Relaxed structures: Pmc21 ScAlN2(100) [wurtzite (11-20)] on Fd-3m Mg2GeO4(111)

2 cells of ScAlN2(100) on 2 of Mg2GeO4(111), with [010] along [1-10]; the film is strained by +2.0% and −1.7% in the plane and +0.1% along its normal. The learned potential PET-MAD placed the film on the substrate, for up to three pairs of terminations. DFT then relaxed up to 6 Å on each side of the interface, with the rest of the substrate held and the rest of the film rigid, and the same atoms of each slab alone.

The interface (24 Al, 16 Ge, 32 Mg, 48 N, 64 O and 24 Sc atoms), relaxed in r2SCAN+rVV10:
208
Lattice="-2.9065 5.0342 0 -8.7195 -5.0342 0 0 0 51.2" pbc="T T F"
O -7.088 -2.02 6.511
O -6.611 2.138 6.539
O -1.329 2.263 6.602
O -4.375 4.054 6.762
O -4.339 -0.145 6.893
Mg -5.546 -3.05 7.171
Ge -3.127 -1.464 7.239
Ge -8.52 -2.513 7.298
Mg -2.966 1.707 7.53
O -7.825 -4.208 7.931
Ge -0.516 -0.25 8.103
Ge -5.669 -0.01 8.23
O -7.282 0.723 8.684
O -5.74 -1.727 8.83
O -1.677 0.806 8.902
O -2.949 3.292 8.89
O -8.69 -1.785 8.961
O -2.953 -1.613 9.018
O -4.449 0.969 9.046
Mg -8.617 -0.08 9.992
Mg -7.248 2.45 10.027
Mg -1.476 2.488 10.04
Mg -7.2 -2.467 10.097
Mg -3.016 0.046 10.142
Mg -4.381 2.573 10.126
O -8.687 -3.374 11.227
O -10.169 -0.807 11.196
O -8.721 1.625 11.215
O -4.393 -0.876 11.294
O -7.254 -0.847 11.266
O -1.47 -0.805 11.291
O -5.852 1.676 11.295
O -2.915 1.712 11.29
Ge -5.813 0 11.852
Ge 0 0 11.852
Mg -8.72 -1.678 12.445
Mg -2.907 -1.678 12.445
Ge -5.813 -3.356 13.039
Ge -2.907 1.678 13.039
O -10.17 -2.515 13.633
O -7.269 -2.515 13.633
O -4.357 -2.516 13.633
O -8.72 -0.003 13.633
O -5.813 0 13.635
O -2.907 -0.003 13.633
O 0 0 13.635
O -4.362 2.519 13.633
Mg -8.72 -3.356 14.819
Mg -10.173 -0.839 14.819
Mg -7.266 -0.839 14.819
Mg -4.36 -0.839 14.819
Mg -1.453 -0.839 14.819
Mg -5.813 1.678 14.819
O -7.269 -4.197 16.004
O -8.72 -1.678 16.002
O -5.813 -1.675 16.004
O -2.907 -1.678 16.002
O -7.264 0.837 16.004
O -4.362 0.837 16.004
O -1.451 0.838 16.004
O -2.906 3.359 16.004
Ge -5.813 -3.356 16.598
Ge -2.907 1.678 16.598
Mg -5.813 0 17.192
Mg 0 0 17.192
Ge -8.72 -1.678 17.785
Ge -2.907 -1.678 17.785
O -8.72 -3.359 18.379
O -5.813 -3.356 18.382
O -10.175 -0.837 18.379
O -7.264 -0.837 18.379
O -4.362 -0.838 18.379
O -1.451 -0.837 18.379
O -5.813 1.675 18.379
O -2.907 1.678 18.382
Mg -7.266 -4.195 19.565
Mg -5.813 -1.678 19.565
Mg -7.266 0.839 19.565
Mg -4.36 0.839 19.565
Mg -1.453 0.839 19.565
Mg -2.907 3.356 19.565
O -5.847 -0.018 20.714
O -2.907 0.04 20.749
O -4.343 2.514 20.719
O -8.694 -5.004 20.757
O -7.274 -2.534 20.782
O -8.728 -0.022 20.797
O -7.258 2.514 20.754
O -1.475 2.503 20.795
Ge -2.871 -1.649 21.3
Ge -8.744 -1.714 21.371
Mg -8.724 1.652 21.946
Mg -3.028 1.688 22.091
Ge -8.647 -4.992 22.529
Ge -5.862 -0.036 22.472
O -5.685 3.427 23.022
O -5.79 -1.71 23.085
O -4.501 0.793 23.13
O -8.696 -1.727 23.167
O -7.274 0.834 23.166
O -1.319 0.879 23.228
O -2.86 3.463 23.161
O -10.127 0.852 23.286
Mg -4.171 -2.405 24.044
Mg -8.662 -0.102 24.331
Mg -1.554 2.59 24.29
Mg -7.095 -2.446 24.359
Mg -2.143 -0.387 24.532
Mg -4.583 0.749 25.05
O -3.981 -1.059 25.372
O -2.809 1.503 25.377
O -7.291 -0.951 25.461
N -8.86 1.412 26.062
N -10.096 -1.288 26.225
N -4.329 4.005 26.424
N -5.837 1.434 26.47
Al -7.308 0.343 26.591
Al -2.963 2.797 26.58
Al -3.101 -1.784 26.689
Al -10.295 0.453 26.674
Sc -5.905 -2.225 27.857
Sc -9.046 -1.813 27.99
Sc -1.526 0.251 28.006
N -8.313 -3.788 28.053
Sc -4.722 0.781 28.124
N -4.039 -1.208 28.212
N -7.265 -0.64 28.217
N -2.871 1.868 28.226
N -5.835 -3.361 29.642
N -10.044 -1.082 29.681
N -4.359 4.145 29.731
Al -7.476 -4.272 29.751
Al -3.147 -1.745 29.787
Al -7.324 0.428 29.772
N -5.739 1.45 29.758
Al -2.927 2.938 29.771
N -8.331 -3.686 31.398
Sc -5.867 -2.218 31.399
Sc -9.078 -1.698 31.399
N -3.971 -1.169 31.398
N -7.228 -0.583 31.399
Sc -1.507 0.299 31.399
Sc -4.719 0.819 31.399
N -2.868 1.935 31.399
Al -7.51 -4.256 33.06
Al -3.151 -1.739 33.06
N -10.101 -1.062 33.061
Al -7.305 0.412 33.062
N -5.742 1.455 33.061
N -8.73 1.616 33.061
Al -2.945 2.929 33.062
N -4.37 4.133 33.061
N -8.331 -3.686 34.722
Sc -5.867 -2.218 34.724
Sc -9.078 -1.698 34.724
N -3.971 -1.169 34.722
N -7.228 -0.583 34.723
Sc -1.507 0.299 34.724
Sc -4.719 0.819 34.724
N -2.868 1.935 34.723
Al -7.51 -4.256 36.385
Al -3.151 -1.739 36.385
N -10.101 -1.062 36.386
Al -7.305 0.412 36.386
N -5.742 1.455 36.386
N -8.73 1.616 36.386
Al -2.945 2.929 36.386
N -4.37 4.133 36.386
N -8.331 -3.686 38.047
Sc -5.867 -2.218 38.048
Sc -9.078 -1.698 38.048
N -3.971 -1.169 38.047
N -7.228 -0.583 38.048
Sc -1.507 0.299 38.048
Sc -4.719 0.819 38.048
N -2.868 1.935 38.048
Al -7.51 -4.256 39.71
Al -3.151 -1.739 39.71
N -10.101 -1.062 39.711
Al -7.305 0.412 39.711
N -5.742 1.455 39.711
N -8.73 1.616 39.711
Al -2.945 2.929 39.711
N -4.37 4.133 39.711
N -8.349 -3.696 41.346
N -3.989 -1.179 41.346
N -7.239 -0.589 41.349
N -2.879 1.928 41.349
Sc -5.878 -2.224 41.374
Sc -9.088 -1.704 41.374
Sc -1.519 0.293 41.374
Sc -4.728 0.813 41.374
Al -7.565 -4.251 43.031
Al -3.205 -1.734 43.031
Al -7.327 0.372 43.032
Al -2.967 2.889 43.032
N -10.113 -1.073 43.075
N -5.753 1.444 43.075
N -8.758 1.609 43.077
N -4.398 4.127 43.077
N -8.48 -3.65 44.571
N -4.121 -1.133 44.571
N -7.265 -0.72 44.574
N -2.906 1.797 44.574
Sc -5.911 -2.208 44.713
Sc -9.091 -1.733 44.712
Sc -1.551 0.309 44.713
Sc -4.731 0.784 44.712

The strained slab of Pmc21 ScAlN2(100) [wurtzite (11-20)] alone (24 Al, 48 N and 24 Sc atoms), relaxed in r2SCAN+rVV10:
96
Lattice="-2.9065 5.0342 0 -8.7195 -5.0342 0 0 0 32" pbc="T T F"
N -10.096 -1.124 6.854
N -5.735 1.394 6.854
N -8.777 1.627 6.853
N -4.418 4.145 6.854
Al -10.23 0.635 7.136
Al -7.322 0.632 7.137
Al -2.962 3.149 7.137
Al -5.87 3.152 7.136
Sc -5.885 -2.19 8.466
Sc -9.049 -1.744 8.466
Sc -1.525 0.327 8.466
Sc -4.689 0.772 8.466
N -8.338 -3.727 8.554
N -3.979 -1.21 8.554
N -7.247 -0.584 8.554
N -2.887 1.933 8.554
Al -7.481 -4.269 10.201
Al -3.121 -1.752 10.201
N -10.058 -1.077 10.162
Al -7.289 0.428 10.202
N -5.698 1.44 10.162
N -8.716 1.637 10.162
Al -2.929 2.945 10.202
N -4.356 4.154 10.162
N -8.316 -3.691 11.834
Sc -5.852 -2.223 11.835
Sc -9.063 -1.703 11.835
N -3.956 -1.174 11.834
N -7.213 -0.587 11.835
Sc -1.492 0.295 11.835
Sc -4.704 0.814 11.835
N -2.853 1.93 11.835
Al -7.495 -4.261 13.497
Al -3.136 -1.744 13.497
N -10.086 -1.067 13.498
Al -7.29 0.407 13.498
N -5.727 1.45 13.498
N -8.715 1.611 13.498
Al -2.93 2.924 13.498
N -4.355 4.128 13.498
N -8.316 -3.691 15.159
Sc -5.852 -2.223 15.16
Sc -9.063 -1.703 15.16
N -3.956 -1.174 15.159
N -7.213 -0.587 15.16
Sc -1.492 0.295 15.16
Sc -4.704 0.814 15.16
N -2.853 1.93 15.16
Al -7.495 -4.261 16.821
Al -3.136 -1.744 16.821
N -10.086 -1.067 16.822
Al -7.29 0.407 16.823
N -5.727 1.45 16.822
N -8.715 1.611 16.822
Al -2.93 2.924 16.823
N -4.355 4.128 16.822
N -8.316 -3.691 18.484
Sc -5.852 -2.223 18.485
Sc -9.063 -1.703 18.485
N -3.956 -1.174 18.484
N -7.213 -0.587 18.485
Sc -1.492 0.295 18.485
Sc -4.704 0.814 18.485
N -2.853 1.93 18.485
Al -7.495 -4.261 20.146
Al -3.136 -1.744 20.146
N -10.086 -1.067 20.147
Al -7.29 0.407 20.147
N -5.727 1.45 20.147
N -8.715 1.611 20.147
Al -2.93 2.924 20.147
N -4.355 4.128 20.147
N -8.334 -3.701 21.782
Sc -5.864 -2.229 21.811
Sc -9.073 -1.708 21.81
N -3.974 -1.184 21.782
N -7.224 -0.594 21.785
Sc -1.504 0.288 21.811
Sc -4.713 0.809 21.81
N -2.864 1.923 21.785
Al -7.55 -4.256 23.468
Al -3.19 -1.739 23.468
N -10.098 -1.078 23.512
Al -7.312 0.367 23.468
N -5.738 1.439 23.512
N -8.743 1.605 23.513
Al -2.952 2.884 23.468
N -4.383 4.122 23.513
N -8.465 -3.655 25.008
N -4.106 -1.138 25.008
N -7.251 -0.725 25.011
N -2.891 1.792 25.011
Sc -5.896 -2.213 25.149
Sc -9.076 -1.738 25.148
Sc -1.536 0.304 25.149
Sc -4.717 0.78 25.148

The interface (24 Al, 16 Ge, 32 Mg, 48 N, 64 O and 24 Sc atoms), relaxed in r2SCAN+rVV10:
208
Lattice="-2.9065 5.0342 0 -8.7195 -5.0342 0 0 0 51.2" pbc="T T F"
O -11.607 0.004 6.565
O -3.005 1.613 6.719
O -8.631 1.728 6.758
Mg -7.3 -4.212 7.539
Mg -1.429 0.82 7.502
Mg -2.899 3.376 7.493
Mg -5.795 -1.788 7.854
Mg -7.354 0.906 7.853
Mg -4.239 0.907 7.88
O -5.809 0.002 8.735
O -10.143 -2.501 8.776
O -7.312 -2.503 8.863
O -8.73 -0.049 8.866
O -2.871 -0.033 8.917
O -4.369 2.562 8.915
O -8.698 -5.019 9.025
O -7.205 2.551 8.96
Ge -8.763 -1.705 9.492
Ge -5.761 3.384 9.575
Mg -2.811 1.734 10.039
Mg -8.814 1.623 10.081
Ge -5.814 0 10.647
Ge -0.003 -0.001 10.736
O -5.819 -1.675 11.227
O -7.266 0.832 11.227
O -4.368 0.833 11.217
O -7.253 -4.188 11.345
O -8.724 -1.681 11.278
O -1.466 0.851 11.323
O -2.902 3.34 11.323
O -5.811 3.356 11.343
Mg -7.266 -2.517 12.48
Mg -4.36 -2.517 12.48
Mg -8.72 0 12.48
Mg -2.907 0 12.48
Mg -4.36 2.517 12.48
Mg -1.453 2.517 12.48
O -8.72 -3.353 13.666
O -5.813 -3.356 13.663
O -10.17 -0.841 13.666
O -7.269 -0.841 13.666
O -4.357 -0.841 13.666
O -1.456 -0.841 13.666
O -5.813 1.681 13.666
O -2.907 1.678 13.663
Ge -5.813 0 14.26
Ge 0 0 14.26
Mg -8.72 -1.678 14.853
Mg -2.907 -1.678 14.853
Ge -5.813 -3.356 15.447
Ge -2.907 1.678 15.447
O -10.17 -2.515 16.041
O -7.269 -2.515 16.041
O -4.357 -2.516 16.041
O -8.72 -0.003 16.041
O -5.813 0 16.043
O -2.907 -0.003 16.041
O 0 0 16.043
O -4.362 2.519 16.041
Mg -8.72 -3.356 17.226
Mg -10.173 -0.839 17.226
Mg -7.266 -0.839 17.226
Mg -4.36 -0.839 17.226
Mg -1.453 -0.839 17.226
Mg -5.813 1.678 17.226
O -7.269 -4.197 18.412
O -8.72 -1.678 18.41
O -5.813 -1.675 18.412
O -2.907 -1.678 18.41
O -7.264 0.837 18.412
O -4.362 0.837 18.412
O -1.451 0.838 18.412
O -2.906 3.359 18.412
Ge -5.813 -3.356 19.006
Ge -2.907 1.678 19.006
Mg -5.813 0 19.6
Mg 0 0 19.6
Ge -8.719 -1.698 20.193
Ge -2.908 -1.661 20.186
O -8.699 -3.365 20.808
O -5.835 -3.353 20.794
O -10.15 -0.838 20.783
O -7.282 -0.843 20.775
O -4.368 -0.841 20.784
O -5.827 1.699 20.768
O -2.891 1.67 20.783
O -4.356 4.193 20.785
Mg -7.32 0.846 21.932
Mg -4.377 0.867 21.946
Mg -5.854 -1.676 21.977
Mg -10.128 0.81 22.038
Mg -1.419 0.837 21.999
Mg -2.863 3.331 21.951
O -5.895 0.045 23.01
O -11.549 -0.075 23.094
O -2.937 0.007 23.118
O -10.164 -2.502 23.213
O -7.271 2.508 23.177
O -4.332 2.558 23.166
O -7.261 -2.545 23.27
O -8.659 -0.049 23.361
Ge -2.906 -1.66 23.709
Ge -8.716 -1.764 23.987
Mg -2.896 1.555 24.386
Mg -5.813 -3.081 24.553
Ge -6.231 0.237 24.731
Ge -11.476 -0.166 24.858
O -1.196 0.856 25.199
O -4.724 1.022 25.268
O -5.693 -1.305 25.439
O -2.9 -1.56 25.503
O -10.135 0.751 25.637
N -8.669 -1.796 25.929
N -7.353 1.032 25.872
N -2.786 3.362 25.901
Al -4.248 -0.517 26.365
Al -8.701 -0.016 26.409
Al -1.402 1.96 26.548
Al -4.308 2.433 26.494
N -3.124 0.991 26.929
Sc -7.064 -2.421 27.679
Sc -11.002 -0.412 27.896
Sc -6.843 1.945 27.902
N -5.058 -1.339 28.007
N -9.305 -3.828 28.127
N -9.144 0.624 28.118
N -4.968 2.949 28.135
Sc -2.393 -0.01 28.365
N -7.874 -1.81 29.546
N -6.621 0.866 29.643
N -2.252 3.401 29.566
Al -9.467 -2.798 29.704
Al -5.196 -0.364 29.658
Al -8.274 0.021 29.701
Al -3.959 2.484 29.674
N -3.648 0.682 29.793
Sc -6.951 -2.464 31.331
N -5.101 -1.348 31.331
Sc -11.006 -0.466 31.331
Sc -2.591 0.053 31.331
N -9.11 0.583 31.33
N -0.741 1.169 31.331
Sc -6.646 2.051 31.331
N -4.75 3.1 31.33
Al -9.537 -2.871 32.993
N -7.974 -1.827 32.993
Al -5.178 -0.353 32.993
Al -8.29 0.013 32.992
N -3.614 0.69 32.993
N -6.603 0.85 32.993
Al -3.93 2.53 32.992
N -2.243 3.367 32.993
Sc -6.951 -2.464 34.656
N -5.101 -1.348 34.655
Sc -11.006 -0.466 34.656
Sc -2.591 0.053 34.656
N -9.11 0.583 34.654
N -0.741 1.169 34.655
Sc -6.646 2.051 34.656
N -4.75 3.1 34.654
Al -9.537 -2.871 36.318
N -7.974 -1.827 36.318
Al -5.178 -0.353 36.318
Al -8.29 0.013 36.317
N -3.614 0.69 36.318
N -6.603 0.85 36.318
Al -3.93 2.53 36.317
N -2.243 3.367 36.318
Sc -6.951 -2.464 37.98
N -5.101 -1.348 37.98
Sc -11.006 -0.466 37.98
Sc -2.591 0.053 37.98
N -9.11 0.583 37.979
N -0.741 1.169 37.98
Sc -6.646 2.051 37.98
N -4.75 3.1 37.979
Al -9.537 -2.871 39.643
N -7.974 -1.827 39.642
Al -5.178 -0.353 39.643
Al -8.29 0.013 39.642
N -3.614 0.69 39.642
N -6.603 0.85 39.642
Al -3.93 2.53 39.642
N -2.243 3.367 39.642
Sc -6.961 -2.469 41.306
N -5.111 -1.355 41.281
Sc -11.017 -0.472 41.306
Sc -2.601 0.048 41.306
N -9.128 0.573 41.278
N -0.752 1.163 41.281
Sc -6.658 2.045 41.306
N -4.768 3.09 41.278
Al -9.559 -2.91 42.964
N -7.986 -1.839 43.007
Al -5.2 -0.393 42.964
Al -8.344 0.018 42.963
N -3.626 0.678 43.007
N -6.631 0.844 43.008
Al -3.984 2.535 42.963
N -2.271 3.361 43.008
N -5.138 -1.485 44.506
N -9.26 0.619 44.503
N -0.778 1.032 44.506
N -4.9 3.136 44.503
Sc -6.964 -2.498 44.643
Sc -11.05 -0.457 44.644
Sc -2.604 0.019 44.643
Sc -6.69 2.06 44.644

The interface (24 Al, 16 Ge, 32 Mg, 48 N, 64 O and 24 Sc atoms), relaxed in r2SCAN+rVV10:
208
Lattice="-2.9065 5.0342 0 -8.7195 -5.0342 0 0 0 51.2" pbc="T T F"
Mg -10.116 0.498 6.694
Mg -1.408 0.758 6.683
Mg -5.671 1.208 6.672
O -7.27 -2.732 7.238
O -10.069 -2.471 7.223
O -3.069 0.146 7.227
O -7.087 2.424 7.178
O -4.537 2.697 7.198
O -8.505 -0.125 7.3
O -2.931 4.897 7.496
O -5.716 -0.361 7.603
Ge -8.573 -1.768 7.907
Ge -3.042 -1.487 7.907
Mg -5.611 -3.22 8.367
Mg -3.115 1.926 8.35
Ge -5.807 -0.055 9.277
Ge -0.004 0.004 9.265
O -8.68 -1.718 9.697
O -2.95 -1.597 9.691
O -10.141 0.819 9.713
O -4.366 0.902 9.748
O -1.484 0.866 9.685
O -5.799 -1.751 9.822
O -7.256 0.853 9.759
O -2.926 3.346 9.767
Mg -7.254 -2.553 10.919
Mg -8.702 -0.004 10.883
Mg -2.925 0.039 10.893
Mg -7.264 2.504 10.944
Mg -4.376 2.527 10.928
Mg -1.453 2.509 10.895
O -8.72 -3.353 12.114
O -5.813 -3.356 12.112
O -10.17 -0.841 12.114
O -7.269 -0.841 12.114
O -4.357 -0.841 12.114
O -1.456 -0.841 12.114
O -5.813 1.681 12.114
O -2.907 1.678 12.112
Ge -5.813 0 12.709
Ge 0 0 12.709
Mg -8.72 -1.678 13.302
Mg -2.907 -1.678 13.302
Ge -5.813 -3.356 13.895
Ge -2.907 1.678 13.895
O -10.17 -2.515 14.49
O -7.269 -2.515 14.49
O -4.357 -2.516 14.49
O -8.72 -0.003 14.49
O -5.813 0 14.492
O -2.907 -0.003 14.49
O 0 0 14.492
O -4.362 2.519 14.49
Mg -8.72 -3.356 15.675
Mg -10.173 -0.839 15.675
Mg -7.266 -0.839 15.675
Mg -4.36 -0.839 15.675
Mg -1.453 -0.839 15.675
Mg -5.813 1.678 15.675
O -7.269 -4.197 16.861
O -8.72 -1.678 16.858
O -5.813 -1.675 16.861
O -2.907 -1.678 16.858
O -7.264 0.837 16.861
O -4.362 0.837 16.861
O -1.451 0.838 16.861
O -2.906 3.359 16.861
Ge -5.813 -3.356 17.455
Ge -2.907 1.678 17.455
Mg -5.813 0 18.048
Mg 0 0 18.048
Ge -8.72 -1.678 18.642
Ge -2.907 -1.678 18.642
O -8.72 -3.359 19.236
O -5.813 -3.356 19.238
O -10.175 -0.837 19.236
O -7.264 -0.837 19.236
O -4.362 -0.838 19.236
O -1.451 -0.837 19.236
O -5.813 1.675 19.236
O -2.907 1.678 19.238
Mg -5.815 -1.672 20.426
Mg -10.144 0.846 20.412
Mg -4.373 0.849 20.441
Mg -1.46 0.84 20.401
Mg -2.909 3.325 20.418
Mg -7.271 0.842 20.467
O -2.892 4.998 21.521
O -7.258 -2.522 21.589
O -4.407 -2.519 21.589
O -8.719 0.039 21.637
O -2.916 0.001 21.558
O -1.461 2.493 21.644
O -5.781 0.021 21.717
O -4.352 2.521 21.699
Ge -8.699 -1.66 22.138
Ge -2.969 -1.671 22.179
Mg -5.817 -3.148 22.948
Mg -2.913 1.499 22.869
Ge -11.566 -0.05 23.259
Ge -5.793 0.012 23.528
O -8.688 -1.632 23.888
O -3.123 -1.57 23.894
O -1.404 0.65 23.936
O -7.342 -4.23 23.997
O -6.025 -1.594 24.139
O -7.179 0.949 24.133
O -2.746 3.374 24.124
O -4.386 0.937 24.236
Mg -4.501 2.845 24.787
Mg -9.866 -2.725 24.871
Mg -8.705 0.012 24.854
Sc -3.356 -0.008 26.092
Sc -7.014 -2.252 26.168
Sc -7.042 2.059 26.168
Sc -2.843 4.886 26.324
N -8.971 -3.215 26.528
N -8.855 1.093 26.496
N -4.633 3.792 26.506
N -4.881 -1.174 26.646
N -3.089 1.366 27.703
N -7.433 -1.155 27.919
N -10.492 -0.954 27.873
N -6.034 1.482 27.86
Al -1.406 2.23 27.931
Al -4.516 2.59 27.945
Al -8.874 0.032 28.022
Al -5.749 -0.351 28.064
Sc -3.034 0.198 29.509
Sc -7.1 2.179 29.535
N -9.366 -3.418 29.598
Sc -7.455 -2.385 29.565
N -8.969 1.055 29.629
N -4.617 3.556 29.609
Sc -2.788 4.667 29.588
N -4.895 -0.865 29.676
N -7.491 -1.166 31.239
N -10.496 -1.015 31.239
Al -5.806 -0.333 31.24
Al -8.927 0.028 31.239
N -3.131 1.351 31.239
N -6.136 1.502 31.239
Al -1.446 2.184 31.24
Al -4.567 2.545 31.239
N -9.343 -3.415 32.902
Sc -7.451 -2.37 32.902
N -4.983 -0.897 32.902
Sc -3.092 0.147 32.902
N -9.011 1.023 32.901
Sc -7.154 2.141 32.902
N -4.651 3.54 32.901
Sc -2.795 4.658 32.902
N -7.491 -1.166 34.564
N -10.496 -1.015 34.564
Al -5.806 -0.333 34.565
Al -8.927 0.028 34.563
N -3.131 1.351 34.564
N -6.136 1.502 34.564
Al -1.446 2.184 34.565
Al -4.567 2.545 34.563
N -9.343 -3.415 36.226
Sc -7.451 -2.37 36.227
N -4.983 -0.897 36.226
Sc -3.092 0.147 36.227
N -9.011 1.023 36.226
Sc -7.154 2.141 36.227
N -4.651 3.54 36.226
Sc -2.795 4.658 36.227
N -7.491 -1.166 37.889
N -10.496 -1.015 37.889
Al -5.806 -0.333 37.889
Al -8.927 0.028 37.888
N -3.131 1.351 37.889
N -6.136 1.502 37.889
Al -1.446 2.184 37.889
Al -4.567 2.545 37.888
N -9.343 -3.415 39.551
Sc -7.451 -2.37 39.551
N -4.983 -0.897 39.551
Sc -3.092 0.147 39.551
N -9.011 1.023 39.55
Sc -7.154 2.141 39.551
N -4.651 3.54 39.55
Sc -2.795 4.658 39.551
N -7.49 -1.186 41.231
N -10.507 -0.996 41.231
Al -5.817 -0.32 41.179
Al -8.922 0.018 41.179
N -3.13 1.331 41.231
N -6.147 1.521 41.231
Al -1.457 2.197 41.179
Al -4.562 2.535 41.179
N -9.329 -3.382 42.833
N -4.969 -0.865 42.833
N -8.969 1.029 42.831
N -4.609 3.546 42.831
Sc -7.427 -2.399 42.92
Sc -3.067 0.118 42.92
Sc -7.167 2.183 42.919
Sc -2.808 4.7 42.919
Al -8.89 -0.194 44.229
Al -5.989 -0.183 44.229
Al -4.531 2.323 44.229
Al -1.629 2.334 44.229
N -7.435 -1.182 44.533
N -10.478 -0.946 44.536
N -3.075 1.335 44.533
N -6.118 1.572 44.536

The strained slab of Pmc21 ScAlN2(100) [wurtzite (11-20)] alone (24 Al, 48 N and 24 Sc atoms), relaxed in r2SCAN+rVV10:
96
Lattice="-2.9065 5.0342 0 -8.7195 -5.0342 0 0 0 32" pbc="T T F"
Sc -7.41 -2.377 6.87
Sc -3.051 0.138 6.869
Sc -7.131 2.169 6.869
Sc -2.769 4.69 6.869
N -9.178 -3.456 7.011
N -4.82 -0.942 7.011
N -8.951 1.178 7.011
N -4.588 3.698 7.011
N -7.466 -1.165 8.495
N -10.467 -1.001 8.495
Al -5.759 -0.338 8.543
Al -8.898 0.064 8.544
N -3.106 1.352 8.493
N -6.107 1.516 8.493
Al -1.399 2.179 8.543
Al -4.538 2.581 8.542
N -9.313 -3.409 10.216
Sc -7.427 -2.366 10.184
N -4.952 -0.891 10.217
Sc -3.066 0.152 10.184
N -8.975 1.036 10.217
Sc -7.128 2.149 10.183
N -4.616 3.553 10.217
Sc -2.769 4.666 10.184
N -7.482 -1.169 11.854
N -10.486 -1.018 11.854
Al -5.796 -0.336 11.854
Al -8.917 0.025 11.853
N -3.122 1.348 11.854
N -6.126 1.5 11.854
Al -1.437 2.181 11.854
Al -4.558 2.542 11.853
N -9.334 -3.417 13.516
Sc -7.442 -2.373 13.516
N -4.974 -0.9 13.516
Sc -3.082 0.144 13.516
N -9.001 1.02 13.515
Sc -7.145 2.138 13.516
N -4.641 3.537 13.515
Sc -2.785 4.655 13.516
N -7.482 -1.169 15.178
N -10.486 -1.018 15.178
Al -5.796 -0.336 15.179
Al -8.917 0.025 15.177
N -3.122 1.348 15.178
N -6.126 1.5 15.178
Al -1.437 2.181 15.179
Al -4.558 2.542 15.177
N -9.334 -3.417 16.84
Sc -7.442 -2.373 16.841
N -4.974 -0.9 16.84
Sc -3.082 0.144 16.841
N -9.001 1.02 16.84
Sc -7.145 2.138 16.841
N -4.641 3.537 16.84
Sc -2.785 4.655 16.841
N -7.482 -1.169 18.503
N -10.486 -1.018 18.503
Al -5.796 -0.336 18.503
Al -8.917 0.025 18.502
N -3.122 1.348 18.503
N -6.126 1.5 18.503
Al -1.437 2.181 18.503
Al -4.558 2.542 18.502
N -9.334 -3.417 20.165
Sc -7.442 -2.373 20.166
N -4.974 -0.9 20.165
Sc -3.082 0.144 20.166
N -9.001 1.02 20.164
Sc -7.145 2.138 20.166
N -4.641 3.537 20.164
Sc -2.785 4.655 20.166
N -7.48 -1.189 21.845
N -10.498 -0.999 21.846
Al -5.807 -0.323 21.793
Al -8.912 0.015 21.793
N -3.12 1.328 21.845
N -6.138 1.518 21.846
Al -1.448 2.194 21.793
Al -4.553 2.533 21.793
N -9.319 -3.385 23.447
N -4.96 -0.868 23.447
N -8.96 1.026 23.445
N -4.6 3.543 23.445
Sc -7.417 -2.402 23.534
Sc -3.057 0.115 23.534
Sc -7.158 2.18 23.533
Sc -2.798 4.697 23.533
Al -8.881 -0.197 24.843
Al -5.98 -0.186 24.843
Al -4.521 2.32 24.843
Al -1.62 2.331 24.843
N -7.425 -1.185 25.147
N -10.468 -0.949 25.15
N -3.065 1.332 25.147
N -6.109 1.568 25.15
